Relaxed structures: Al0.0625Ga0.9375As0.5625Sb0.4375/In0.25Al0.5625Ga0.1875As on InP(001)

Each layer is strained to the substrate's lattice, and an alloy is one quasirandom cell.

A superlattice of the two layers (Al14As39Ga27In7Sb9), relaxed in r2SCAN:
96
Lattice="8.3226 0 0 0 8.3226 0 0 0 34.3976" pbc="T T T"
Ga 4.259 4.169 0.812
Ga 8.222 4.202 0.805
Ga 4.175 8.305 0.814
Al 8.307 8.285 0.83
As 2.091 8.31 2.185
As 6.231 8.306 2.202
Sb 2.085 4.173 2.261
As 6.234 4.164 2.273
Ga 6.237 2.035 3.626
Ga 6.171 6.27 3.61
Ga 2.084 1.959 3.68
Ga 2.169 6.367 3.673
As 4.17 2.029 5.036
As 8.313 2.003 5.043
As 4.181 6.296 5.069
Sb 8.318 6.279 5.125
Ga 4.161 4.154 6.336
Ga 0.005 4.015 6.446
Ga 4.176 0.015 6.519
Ga 8.312 0.109 6.629
As 6.212 0.048 7.95
As 2.113 0.045 7.961
Sb 2.118 4.127 7.96
Sb 6.209 4.127 7.956
Ga 2.079 6.348 9.383
Ga 6.243 6.366 9.354
Ga 2.189 1.985 9.491
Ga 6.139 1.967 9.467
As 4.181 2.006 10.938
Sb 4.178 6.296 10.942
Sb 8.308 2.025 10.955
Sb 8.305 6.313 10.963
Ga 4.248 4.038 12.307
Ga 8.213 4.16 12.449
Ga 4.166 0.107 12.504
Al 0 0.021 12.65
Sb 2.129 4.129 13.838
As 6.171 4.122 13.845
As 6.197 0.049 13.94
As 2.128 0.064 13.952
Ga 6.102 6.225 15.198
Ga 2.236 6.317 15.271
Ga 2.108 2.045 15.442
Ga 6.209 2.11 15.357
Sb 8.312 6.178 16.6
As 8.299 2.169 16.737
As 4.184 2.077 16.838
As 4.188 6.253 16.756
In 8.294 0.047 18.249
Ga 8.319 4.136 18.208
Al 4.165 4.192 18.162
Al 4.188 8.295 18.184
As 2.094 4.237 19.547
As 6.229 4.243 19.568
As 2.193 8.238 19.626
As 6.125 8.237 19.687
Al 2.094 6.222 21.026
In 2.116 2.096 21.087
In 6.207 2.11 21.111
Ga 6.225 6.214 21.08
As 0.024 6.243 22.432
As 4.131 6.219 22.463
As 0.006 2.078 22.632
As 4.155 2.081 22.704
Ga 0.021 4.209 23.897
Al 4.141 4.207 23.91
Al 0.017 8.276 23.902
Al 4.141 8.259 23.916
As 6.232 4.269 25.211
As 6.244 8.208 25.231
As 2.093 4.173 25.299
As 2.075 8.308 25.32
Al 2.094 2.097 26.69
In 6.222 2.091 26.686
Al 2.093 6.224 26.674
Al 6.227 6.225 26.678
As 0.003 6.149 27.976
As 0.098 2.175 28.123
As 4.154 6.237 28.065
As 4.057 2.077 28.206
Ga 0.018 4.221 29.5
Al 4.141 4.208 29.504
In 0.032 8.269 29.508
Al 4.13 8.268 29.507
As 6.242 4.259 30.849
As 2.081 4.283 30.896
As 6.145 8.218 30.904
As 2.182 8.206 31.001
In 6.242 2.083 32.332
In 2.083 2.114 32.388
Al 2.094 6.214 32.428
Ga 6.22 6.237 32.356
As 4.186 6.221 33.8
As 8.291 6.249 33.767
As 4.188 2.086 33.918
As 8.297 2.073 33.935
